Relaxed surfaces of MoAl2 (Cmcm)

Miller indices refer to the conventional cell with roughly a = 3.7 Å, b = 13.4 Å, c = 3.7 Å. A slab's termination, or an adsorbate's site, needn't be the most stable one. Unless it was free, the lattice is the bulk crystal's, which may come from another functional.

A (131) slab (16 Al and 8 Mo atoms), relaxed in RPBE:
24
Lattice="5.2649 0 0 1.3164 7.8003 0 0 0 21.5724" pbc="T T F"
Al 5.881 4.584 7.115
Al 4.568 2.098 7.205
Al 4.528 7.134 7.337
Al 1.985 7.155 7.322
Mo 1.924 1.973 7.616
Mo 3.211 4.519 7.615
Mo 4.595 0.408 9.487
Mo 0.744 3.237 9.601
Al 4.579 5.709 9.612
Al 1.942 5.757 9.646
Al 3.387 2.949 9.685
Al 1.987 0.583 9.791
Al 0.644 1.691 11.782
Al 2.006 4.317 11.926
Al 5.826 7.125 11.888
Al 4.634 4.366 11.961
Mo 3.204 6.838 11.971
Mo 3.301 1.867 12.086
Mo 0.708 0.301 13.957
Mo 6.002 5.556 13.958
Al 1.963 2.92 14.25
Al 4.685 2.941 14.236
Al 3.329 0.176 14.367
Al 3.332 5.49 14.457

A (131) slab with C added as an adsorbate (32 Al, 1 C and 16 Mo atoms), relaxed in RPBE with the first 24 atoms held:
49
Lattice="-3.9485 7.8003 0 -6.5814 -7.8003 0 0 0 21.5724" pbc="T T F"
Al -5.965 -3.216 5.865
Al -4.649 4.584 5.865
Al -7.278 -5.702 5.955
Al -5.962 2.098 5.955
Al -7.319 -0.666 6.087
Al -2.054 -0.666 6.087
Al -9.861 -0.645 6.072
Al -4.596 -0.645 6.072
Mo -8.635 -3.281 6.365
Mo -3.37 -3.281 6.365
Mo -8.606 1.973 6.366
Mo -3.341 1.973 6.366
Mo -5.934 0.408 8.237
Mo -0.67 0.408 8.237
Mo -5.838 -4.564 8.351
Al -7.267 -2.091 8.362
Al -2.002 -2.091 8.362
Al -4.639 -2.043 8.396
Al -7.143 2.949 8.435
Al -1.878 2.949 8.435
Mo -4.521 3.237 8.351
Al -3.323 5.757 8.396
Al -8.542 0.583 8.541
Al -3.277 0.583 8.541
Al -5.981 -6.112 10.524
Al -4.655 1.691 10.456
Al -0.792 -0.672 10.617
Al -4.584 -3.526 10.67
Al -7.208 -3.416 10.723
Mo -8.65 -0.948 10.714
Al -6.03 -0.597 10.672
Al -5.891 4.35 10.719
Al -3.255 4.337 10.663
Mo -3.398 -1.054 10.751
Mo -7.265 1.873 10.799
Mo -2.015 1.873 10.889
Mo -5.724 -2.159 12.702
Mo -9.9 0.317 12.716
Mo -4.489 5.605 12.682
Mo -4.691 0.69 12.754
Al -4.662 -4.979 13.03
Al -7.199 -4.861 13.008
Al -3.315 3.061 13.025
C -3.96 -1.044 13.079
Al -2.084 0.051 13.054
Al -7.26 0.23 13.083
Al -5.89 2.901 13.062
Al -8.475 -2.263 13.194
Al -3.113 -2.754 13.278

A (131) slab with C added as an adsorbate (32 Al, 1 C and 16 Mo atoms), relaxed in RPBE with the first 24 atoms held:
49
Lattice="-3.9485 7.8003 0 -6.5814 -7.8003 0 0 0 21.5724" pbc="T T F"
Al -5.965 -3.216 5.865
Al -4.649 4.584 5.865
Al -7.278 -5.702 5.955
Al -5.962 2.098 5.955
Al -7.319 -0.666 6.087
Al -2.054 -0.666 6.087
Al -9.861 -0.645 6.072
Al -4.596 -0.645 6.072
Mo -8.635 -3.281 6.365
Mo -3.37 -3.281 6.365
Mo -8.606 1.973 6.366
Mo -3.341 1.973 6.366
Mo -5.934 0.408 8.237
Mo -0.67 0.408 8.237
Mo -5.838 -4.564 8.351
Al -7.267 -2.091 8.362
Al -2.002 -2.091 8.362
Al -4.639 -2.043 8.396
Al -7.143 2.949 8.435
Al -1.878 2.949 8.435
Mo -4.521 3.237 8.351
Al -3.323 5.757 8.396
Al -8.542 0.583 8.541
Al -3.277 0.583 8.541
Al -5.95 -6.105 10.54
Al -4.637 1.682 10.5
Al -4.573 -3.492 10.645
Al -0.739 -0.678 10.642
Al -7.247 -3.472 10.678
Mo -8.606 -0.95 10.735
Mo -3.348 -0.983 10.654
Al -5.975 -0.642 10.688
Al -3.28 4.33 10.685
Al -5.9 4.385 10.699
Mo -7.224 1.876 10.859
Mo -2.004 1.863 10.851
Mo -5.896 -2.304 12.728
Mo -9.771 0.326 12.728
Mo -4.562 5.573 12.709
Mo -4.583 0.496 12.83
Al -7.177 -4.884 12.98
Al -4.64 -4.876 13.002
Al -5.848 3.012 12.986
Al -3.308 3.018 13.043
Al -3.289 -2.256 13.147
Al -1.923 0.177 13.086
Al -8.552 -2.282 13.208
Al -7.193 0.231 13.211
C -5.404 -0.856 13.961

A (131) slab with C added as an adsorbate (32 Al, 1 C and 16 Mo atoms), relaxed in RPBE with the first 24 atoms held:
49
Lattice="-3.9485 7.8003 0 -6.5814 -7.8003 0 0 0 21.5724" pbc="T T F"
Al -5.965 -3.216 5.865
Al -4.649 4.584 5.865
Al -7.278 -5.702 5.955
Al -5.962 2.098 5.955
Al -7.319 -0.666 6.087
Al -2.054 -0.666 6.087
Al -9.861 -0.645 6.072
Al -4.596 -0.645 6.072
Mo -8.635 -3.281 6.365
Mo -3.37 -3.281 6.365
Mo -8.606 1.973 6.366
Mo -3.341 1.973 6.366
Mo -5.934 0.408 8.237
Mo -0.67 0.408 8.237
Mo -5.838 -4.564 8.351
Al -7.267 -2.091 8.362
Al -2.002 -2.091 8.362
Al -4.639 -2.043 8.396
Al -7.143 2.949 8.435
Al -1.878 2.949 8.435
Mo -4.521 3.237 8.351
Al -3.323 5.757 8.396
Al -8.542 0.583 8.541
Al -3.277 0.583 8.541
Al -5.998 -6.098 10.491
Al -4.663 1.71 10.545
Al -4.572 -3.497 10.66
Al -7.218 -3.42 10.673
Mo -8.594 -0.943 10.683
Mo -3.315 -0.943 10.717
Al -5.973 -0.683 10.659
Al -0.678 -0.674 10.717
Al -3.275 4.346 10.668
Mo -1.997 1.869 10.81
Al -5.91 4.319 10.775
Mo -7.295 1.826 10.884
Mo -5.82 -2.296 12.679
Mo -4.343 0.311 12.698
Mo -9.47 0.589 12.732
Mo -4.549 5.452 12.735
Al -7.182 -4.861 12.881
Al -3.349 2.928 12.97
Al -1.703 0.193 13.118
Al -5.911 2.796 13.064
Al -4.708 -4.511 13.226
Al -8.533 -2.287 13.153
Al -3.207 -2.196 13.217
C -7.66 1.658 13.15
Al -6.902 -0.117 13.389

A (131) slab (32 Al and 16 Mo atoms), relaxed in RPBE with the first 24 atoms held:
48
Lattice="-3.9485 7.8003 0 -6.5814 -7.8003 0 0 0 21.5724" pbc="T T F"
Al -5.965 -3.216 5.865
Al -4.649 4.584 5.865
Al -7.278 -5.702 5.955
Al -5.962 2.098 5.955
Al -7.319 -0.666 6.087
Al -2.054 -0.666 6.087
Al -9.861 -0.645 6.072
Al -4.596 -0.645 6.072
Mo -8.635 -3.281 6.365
Mo -3.37 -3.281 6.365
Mo -8.606 1.973 6.366
Mo -3.341 1.973 6.366
Mo -5.934 0.408 8.237
Mo -0.67 0.408 8.237
Mo -5.838 -4.564 8.351
Al -7.267 -2.091 8.362
Al -2.002 -2.091 8.362
Al -4.639 -2.043 8.396
Al -7.143 2.949 8.435
Al -1.878 2.949 8.435
Mo -4.521 3.237 8.351
Al -3.323 5.757 8.396
Al -8.542 0.583 8.541
Al -3.277 0.583 8.541
Al -5.936 -6.107 10.532
Al -4.619 1.693 10.532
Al -6.019 -0.672 10.638
Al -0.754 -0.677 10.637
Al -4.574 -3.484 10.677
Al -7.21 -3.432 10.71
Mo -8.642 -0.961 10.725
Mo -3.377 -0.963 10.716
Al -3.258 4.319 10.674
Al -5.895 4.367 10.714
Mo -7.227 1.869 10.832
Mo -1.963 1.869 10.838
Mo -5.841 -2.241 12.706
Mo -9.816 0.303 12.705
Mo -4.554 0.303 12.707
Mo -4.523 5.553 12.707
Al -7.155 -4.857 12.981
Al -4.612 -4.882 13.006
Al -5.843 2.939 12.989
Al -3.3 2.925 12.997
Al -7.196 0.183 13.122
Al -1.932 0.173 13.114
Al -8.509 -2.31 13.209
Al -3.246 -2.308 13.206

A (131) slab with O added as an adsorbate (32 Al, 16 Mo and 1 O atoms), relaxed in RPBE with the first 24 atoms held:
49
Lattice="-3.9485 7.8003 0 -6.5814 -7.8003 0 0 0 21.5724" pbc="T T F"
Al -5.965 -3.216 5.865
Al -4.649 4.584 5.865
Al -7.278 -5.702 5.955
Al -5.962 2.098 5.955
Al -7.319 -0.666 6.087
Al -2.054 -0.666 6.087
Al -9.861 -0.645 6.072
Al -4.596 -0.645 6.072
Mo -8.635 -3.281 6.365
Mo -3.37 -3.281 6.365
Mo -8.606 1.973 6.366
Mo -3.341 1.973 6.366
Mo -5.934 0.408 8.237
Mo -0.67 0.408 8.237
Mo -5.838 -4.564 8.351
Al -7.267 -2.091 8.362
Al -2.002 -2.091 8.362
Al -4.639 -2.043 8.396
Al -7.143 2.949 8.435
Al -1.878 2.949 8.435
Mo -4.521 3.237 8.351
Al -3.323 5.757 8.396
Al -8.542 0.583 8.541
Al -3.277 0.583 8.541
Al -5.943 -6.127 10.524
Al -4.638 1.694 10.523
Al -0.768 -0.683 10.634
Al -7.222 -3.458 10.703
Al -4.581 -3.455 10.675
Mo -8.647 -0.97 10.711
Mo -3.402 -0.96 10.743
Al -6.031 -0.667 10.662
Al -3.27 4.321 10.683
Al -5.898 4.366 10.683
Mo -1.976 1.856 10.804
Mo -7.245 1.898 10.88
Mo -5.907 -2.299 12.707
Mo -9.852 0.285 12.71
Mo -4.553 0.36 12.73
Mo -4.541 5.568 12.728
Al -4.718 -4.874 12.931
Al -7.217 -4.887 12.996
Al -5.857 2.87 13.032
Al -3.302 2.862 12.975
Al -7.206 0.133 13.125
Al -1.943 0.248 13.109
Al -8.549 -2.334 13.193
Al -3.415 -2.177 13.321
O -6.044 4.511 13.909

A (131) slab with O added as an adsorbate (32 Al, 16 Mo and 1 O atoms), relaxed in RPBE with the first 24 atoms held:
49
Lattice="-3.9485 7.8003 0 -6.5814 -7.8003 0 0 0 21.5724" pbc="T T F"
Al -5.965 -3.216 5.865
Al -4.649 4.584 5.865
Al -7.278 -5.702 5.955
Al -5.962 2.098 5.955
Al -7.319 -0.666 6.087
Al -2.054 -0.666 6.087
Al -9.861 -0.645 6.072
Al -4.596 -0.645 6.072
Mo -8.635 -3.281 6.365
Mo -3.37 -3.281 6.365
Mo -8.606 1.973 6.366
Mo -3.341 1.973 6.366
Mo -5.934 0.408 8.237
Mo -0.67 0.408 8.237
Mo -5.838 -4.564 8.351
Al -7.267 -2.091 8.362
Al -2.002 -2.091 8.362
Al -4.639 -2.043 8.396
Al -7.143 2.949 8.435
Al -1.878 2.949 8.435
Mo -4.521 3.237 8.351
Al -3.323 5.757 8.396
Al -8.542 0.583 8.541
Al -3.277 0.583 8.541
Al -5.94 -6.11 10.545
Al -4.624 1.687 10.523
Al -6.03 -0.678 10.646
Al -0.769 -0.687 10.628
Al -4.588 -3.498 10.7
Al -7.223 -3.414 10.691
Mo -3.394 -0.964 10.73
Al -3.273 4.316 10.682
Al -5.913 4.382 10.694
Mo -8.661 -0.936 10.767
Mo -7.23 1.882 10.806
Mo -1.967 1.855 10.833
Mo -5.879 -2.281 12.726
Mo -4.539 0.327 12.705
Mo -4.552 5.557 12.698
Mo -9.882 0.355 12.767
Al -7.169 -4.813 12.93
Al -5.828 2.961 12.918
Al -3.307 2.902 13.007
Al -4.598 -4.964 13.083
Al -1.959 0.176 13.107
Al -8.54 -2.374 13.179
Al -3.278 -2.298 13.224
Al -7.127 0.142 13.151
O -8.43 1.149 14.017
